Relaxed structures: Pnma Cr3C(001) on P-6m2 WC(11-20)

3 cells of Cr3C(001) on 7 of WC(11-20), with [100] along [1-100]; the film is strained by +0.8% and −3.0% in the plane and +1.6% along its normal. The learned potential PET-MAD placed the film on the substrate, for up to three pairs of terminations. DFT then relaxed up to 6 Å on each side of the interface, with the rest of the substrate held and the rest of the film rigid, and the same atoms of each slab alone.

The interface (92 C, 108 Cr and 56 W atoms), relaxed in r2SCAN+rVV10:
256
Lattice="0 5.0315 0 -19.8301 0 0 0 0 38.4" pbc="T T F"
C -18.413 0.961 7.314
C -15.58 0.961 7.314
C -12.747 0.961 7.314
C -9.914 0.961 7.314
C -7.081 0.961 7.314
C -4.248 0.961 7.314
C -1.416 0.961 7.314
W -16.998 2.423 7.282
W -14.165 2.423 7.282
W -11.332 2.423 7.282
W -8.499 2.423 7.282
W -5.666 2.423 7.282
W -2.833 2.423 7.282
W 0 2.423 7.282
W -16.997 0.006 8.579
W -14.164 0.006 8.579
W -11.331 0.006 8.579
W -8.498 0.006 8.579
W -5.665 0.006 8.579
W -2.832 0.006 8.579
W 0.001 0.006 8.579
C -18.415 3.365 8.61
C -15.582 3.365 8.61
C -12.749 3.365 8.61
C -9.916 3.365 8.61
C -7.083 3.365 8.61
C -4.25 3.365 8.61
C -1.417 3.365 8.61
C -18.415 0.836 10.08
C -15.583 0.836 10.08
C -12.75 0.836 10.08
C -9.917 0.836 10.08
C -7.084 0.836 10.08
C -4.251 0.836 10.08
C -1.418 0.836 10.08
W -16.997 2.526 10.08
W -14.164 2.526 10.08
W -11.332 2.526 10.08
W -8.499 2.526 10.08
W -5.666 2.526 10.08
W -2.833 2.526 10.08
W 0 2.526 10.08
W -16.996 0 11.524
W -14.163 0 11.524
W -11.331 0 11.524
W -8.498 0 11.524
W -5.665 0 11.524
W -2.832 0 11.524
W 0.001 0 11.524
C -18.416 3.351 11.529
C -15.583 3.351 11.529
C -12.75 3.351 11.529
C -9.917 3.351 11.529
C -7.084 3.351 11.529
C -4.252 3.351 11.529
C -1.419 3.351 11.529
C -9.915 0.834 12.968
C -7.082 0.829 12.969
C -4.249 0.834 12.968
C -18.412 0.858 12.978
C -15.583 0.858 12.978
C -12.752 0.85 12.971
C -1.412 0.85 12.971
W -19.826 2.529 12.996
W -16.998 2.534 13.005
W -14.169 2.529 12.996
W -11.334 2.517 12.981
W -8.5 2.502 12.971
W -5.665 2.501 12.971
W -2.831 2.517 12.981
W -16.997 0.036 14.437
W -14.164 0.029 14.425
W 0 0.029 14.425
C -9.914 3.333 14.431
C -7.083 3.321 14.42
C -4.251 3.333 14.431
C -12.755 3.371 14.443
C -1.41 3.371 14.442
W -11.326 5.028 14.405
W -8.496 4.998 14.416
W -5.669 4.998 14.416
W -2.838 5.028 14.404
C -18.405 3.383 14.478
C -15.59 3.383 14.478
C -9.874 0.792 15.847
C -4.29 0.793 15.847
C -12.728 0.867 15.844
C -1.436 0.867 15.844
C -7.082 0.782 15.879
C -18.431 0.898 15.876
C -15.563 0.898 15.875
W -11.338 2.522 15.877
W -8.475 2.462 15.865
W -5.69 2.462 15.865
W -2.826 2.522 15.877
W -19.825 2.58 15.964
W -16.997 2.603 15.952
W -14.17 2.58 15.965
W -11.293 0.049 17.283
W -2.871 0.048 17.282
W -16.997 0.118 17.309
W -14.086 0.092 17.293
W -0.08 0.092 17.293
C -9.917 3.245 17.301
C -4.248 3.246 17.301
C -7.082 3.287 17.306
C -12.703 3.461 17.293
C -1.462 3.459 17.293
W -8.483 4.951 17.345
W -5.681 4.952 17.344
C -18.483 3.569 17.414
C -15.512 3.569 17.413
C -10.582 2.052 18.029
C -3.585 2.051 18.029
C -16.998 1.848 18.232
Cr -8.318 2.377 18.733
Cr -5.845 2.376 18.73
C -7.082 0.729 18.791
Cr -18.917 2.084 18.907
Cr -15.078 2.083 18.906
Cr -12.469 2.183 18.865
Cr -1.696 2.18 18.865
Cr -16.997 3.503 19.113
Cr -10.354 3.575 19.22
Cr -3.812 3.574 19.221
C -13.723 0.782 19.254
C -0.441 0.781 19.254
Cr -10.327 1.028 19.671
Cr -3.836 1.026 19.672
Cr -1.768 4.616 19.85
Cr -18.955 4.603 19.879
Cr -15.038 4.604 19.879
Cr -12.395 4.617 19.851
Cr -16.997 1.07 20.03
Cr -8.338 4.786 19.986
Cr -5.826 4.787 19.986
C -13.718 3.136 20.198
C -0.446 3.135 20.197
C -7.082 3.186 20.205
C -16.994 4.322 20.942
C -10.38 4.406 20.98
C -3.778 4.405 20.98
Cr -13.703 1.379 21.207
Cr -0.459 1.379 21.206
Cr -7.082 1.453 21.249
Cr -9.084 2.83 21.248
Cr -18.285 2.788 21.294
Cr -15.709 2.785 21.29
Cr -11.659 2.804 21.258
Cr -5.08 2.831 21.25
Cr -2.505 2.801 21.255
Cr -18.292 0.281 22.144
Cr -15.699 0.28 22.147
Cr -11.654 0.346 22.108
Cr -2.507 0.345 22.111
Cr -13.674 3.869 22.076
Cr -7.085 3.912 22.131
Cr -0.494 3.869 22.075
Cr -9.129 0.359 22.162
Cr -5.031 0.359 22.159
C -16.995 1.818 22.509
C -10.382 1.89 22.529
C -3.779 1.89 22.529
C -13.671 0.577 23.082
C -7.072 0.617 23.111
C -0.473 0.577 23.082
Cr -19.046 2.117 23.534
Cr -14.936 2.107 23.541
Cr -12.424 2.132 23.529
Cr -8.338 2.146 23.539
Cr -1.728 2.123 23.535
Cr -5.813 2.157 23.533
Cr -10.38 3.608 23.547
Cr -3.759 3.607 23.547
Cr -16.985 3.573 23.553
Cr -17.009 1.081 24.366
Cr -10.399 1.081 24.366
Cr -3.789 1.081 24.366
Cr -19.025 4.627 24.355
Cr -12.415 4.627 24.355
Cr -5.805 4.627 24.355
Cr -14.94 4.666 24.381
Cr -8.33 4.666 24.381
Cr -1.72 4.666 24.381
C -13.701 3.108 24.793
C -7.091 3.108 24.793
C -0.481 3.108 24.793
C -16.962 4.388 25.394
C -10.352 4.388 25.394
C -3.742 4.388 25.394
Cr -13.647 1.385 25.819
Cr -7.037 1.385 25.819
Cr -0.427 1.385 25.819
Cr -15.724 2.828 25.803
Cr -9.114 2.828 25.803
Cr -2.504 2.828 25.803
Cr -18.251 2.872 25.828
Cr -11.641 2.872 25.828
Cr -5.031 2.872 25.828
Cr -13.676 3.899 26.633
Cr -7.066 3.899 26.633
Cr -0.456 3.899 26.633
Cr -18.247 0.329 26.665
Cr -15.711 0.33 26.668
Cr -11.637 0.329 26.665
Cr -9.101 0.33 26.668
Cr -5.027 0.329 26.665
Cr -2.491 0.33 26.668
C -16.983 1.874 27.071
C -10.373 1.874 27.071
C -3.763 1.874 27.071
C -13.687 0.565 27.658
C -7.077 0.565 27.658
C -0.467 0.565 27.658
Cr -19.042 2.146 28.095
Cr -14.907 2.142 28.1
Cr -12.432 2.146 28.095
Cr -8.297 2.142 28.1
Cr -5.822 2.146 28.095
Cr -1.687 2.142 28.1
Cr -16.967 3.607 28.08
Cr -10.357 3.607 28.08
Cr -3.747 3.607 28.08
Cr -16.984 1.061 28.917
Cr -10.374 1.061 28.917
Cr -3.764 1.061 28.917
Cr -14.945 4.641 28.992
Cr -8.335 4.641 28.992
Cr -1.725 4.641 28.992
Cr -19.015 4.664 28.963
Cr -12.405 4.664 28.963
Cr -5.794 4.664 28.963
C -13.678 3.066 29.422
C -7.068 3.066 29.422
C -0.458 3.066 29.422
C -16.916 4.335 29.968
C -10.306 4.335 29.968
C -3.696 4.335 29.968
Cr -15.703 2.68 30.32
Cr -9.093 2.68 30.32
Cr -2.483 2.68 30.32
Cr -18.274 2.87 30.294
Cr -11.665 2.87 30.294
Cr -5.054 2.87 30.294
Cr -13.601 1.326 30.464
Cr -6.991 1.326 30.464
Cr -0.381 1.326 30.464
Cr -15.56 0.425 31.035
Cr -8.95 0.425 31.035
Cr -2.34 0.425 31.035
Cr -18.122 0.617 30.978
Cr -11.512 0.617 30.978
Cr -4.902 0.617 30.978
Cr -13.635 3.973 31.152
Cr -7.025 3.973 31.152
Cr -0.415 3.973 31.152

The strained slab of Pnma Cr3C(001) alone (36 C and 108 Cr atoms), relaxed in r2SCAN+rVV10:
144
Lattice="0 5.0315 0 -19.8301 0 0 0 0 26.88" pbc="T T F"
C -17 2.152 7.085
C -10.391 2.152 7.086
C -3.781 2.152 7.085
C -13.695 0.766 7.809
C -7.085 0.766 7.809
C -0.475 0.766 7.809
Cr -18.9 2.08 7.818
Cr -15.101 2.079 7.817
Cr -12.289 2.08 7.818
Cr -8.491 2.079 7.816
Cr -5.68 2.08 7.818
Cr -1.881 2.079 7.817
Cr -17 3.815 7.829
Cr -10.39 3.815 7.829
Cr -3.78 3.814 7.829
Cr -19.014 4.664 8.628
Cr -14.987 4.665 8.628
Cr -12.404 4.664 8.628
Cr -8.377 4.665 8.628
Cr -5.794 4.663 8.628
Cr -1.767 4.665 8.629
Cr -17 1.143 8.711
Cr -10.39 1.144 8.712
Cr -3.781 1.144 8.711
C -13.696 3.164 8.931
C -7.086 3.164 8.931
C -0.476 3.165 8.931
C -16.998 4.399 9.711
C -10.387 4.399 9.711
C -3.778 4.399 9.711
Cr -13.695 1.385 9.979
Cr -7.085 1.385 9.979
Cr -0.475 1.385 9.979
Cr -18.297 2.833 10.033
Cr -15.704 2.831 10.029
Cr -11.687 2.833 10.033
Cr -9.094 2.831 10.029
Cr -5.077 2.833 10.033
Cr -2.484 2.831 10.029
Cr -13.697 3.859 10.836
Cr -7.087 3.859 10.836
Cr -0.477 3.859 10.836
Cr -18.285 0.308 10.912
Cr -15.712 0.306 10.918
Cr -11.675 0.308 10.912
Cr -9.102 0.306 10.918
Cr -5.065 0.308 10.912
Cr -2.492 0.306 10.918
C -16.999 1.849 11.263
C -10.389 1.849 11.263
C -3.779 1.849 11.263
C -13.686 0.58 11.845
C -7.076 0.579 11.845
C -0.466 0.58 11.845
Cr -19.045 2.126 12.277
Cr -14.944 2.117 12.281
Cr -12.435 2.125 12.277
Cr -8.334 2.117 12.281
Cr -5.825 2.125 12.277
Cr -1.724 2.117 12.281
Cr -16.989 3.582 12.307
Cr -10.379 3.582 12.307
Cr -3.769 3.582 12.307
Cr -17.013 1.065 13.117
Cr -10.403 1.065 13.117
Cr -3.793 1.065 13.117
Cr -19.028 4.612 13.107
Cr -12.418 4.612 13.107
Cr -5.808 4.612 13.107
Cr -14.944 4.651 13.132
Cr -8.334 4.651 13.132
Cr -1.724 4.651 13.132
C -13.705 3.093 13.544
C -7.095 3.093 13.544
C -0.485 3.093 13.544
C -16.966 4.373 14.145
C -10.356 4.373 14.145
C -3.746 4.373 14.145
Cr -13.65 1.37 14.57
Cr -7.04 1.37 14.57
Cr -0.43 1.37 14.57
Cr -15.728 2.813 14.555
Cr -9.118 2.813 14.555
Cr -2.508 2.813 14.555
Cr -18.254 2.856 14.58
Cr -11.644 2.856 14.58
Cr -5.034 2.856 14.58
Cr -18.251 0.313 15.416
Cr -15.715 0.314 15.42
Cr -11.641 0.313 15.416
Cr -9.104 0.314 15.42
Cr -5.031 0.313 15.416
Cr -2.495 0.314 15.42
Cr -13.68 3.884 15.384
Cr -7.07 3.884 15.384
Cr -0.46 3.884 15.384
C -16.986 1.858 15.822
C -10.376 1.858 15.822
C -3.766 1.858 15.822
C -13.691 0.549 16.409
C -7.081 0.549 16.409
C -0.471 0.549 16.409
Cr -19.046 2.131 16.846
Cr -12.436 2.131 16.846
Cr -5.826 2.131 16.846
Cr -16.971 3.591 16.831
Cr -10.361 3.591 16.831
Cr -3.751 3.591 16.831
Cr -14.911 2.127 16.851
Cr -8.301 2.127 16.851
Cr -1.691 2.127 16.851
Cr -16.988 1.045 17.668
Cr -10.378 1.045 17.668
Cr -3.768 1.045 17.668
Cr -19.018 4.648 17.714
Cr -14.949 4.625 17.744
Cr -12.408 4.648 17.714
Cr -8.339 4.625 17.744
Cr -5.798 4.648 17.714
Cr -1.729 4.625 17.744
C -13.682 3.05 18.173
C -7.071 3.05 18.173
C -0.461 3.05 18.173
C -16.919 4.319 18.719
C -10.309 4.319 18.719
C -3.699 4.319 18.719
Cr -18.278 2.854 19.045
Cr -11.668 2.854 19.045
Cr -5.058 2.854 19.045
Cr -15.707 2.664 19.071
Cr -9.097 2.664 19.071
Cr -2.487 2.664 19.071
Cr -13.604 1.31 19.215
Cr -6.994 1.31 19.215
Cr -0.384 1.31 19.215
Cr -18.126 0.601 19.73
Cr -11.516 0.601 19.73
Cr -4.906 0.601 19.73
Cr -15.564 0.409 19.787
Cr -8.954 0.409 19.787
Cr -2.344 0.409 19.787
Cr -13.639 3.957 19.903
Cr -7.029 3.957 19.903
Cr -0.419 3.957 19.903
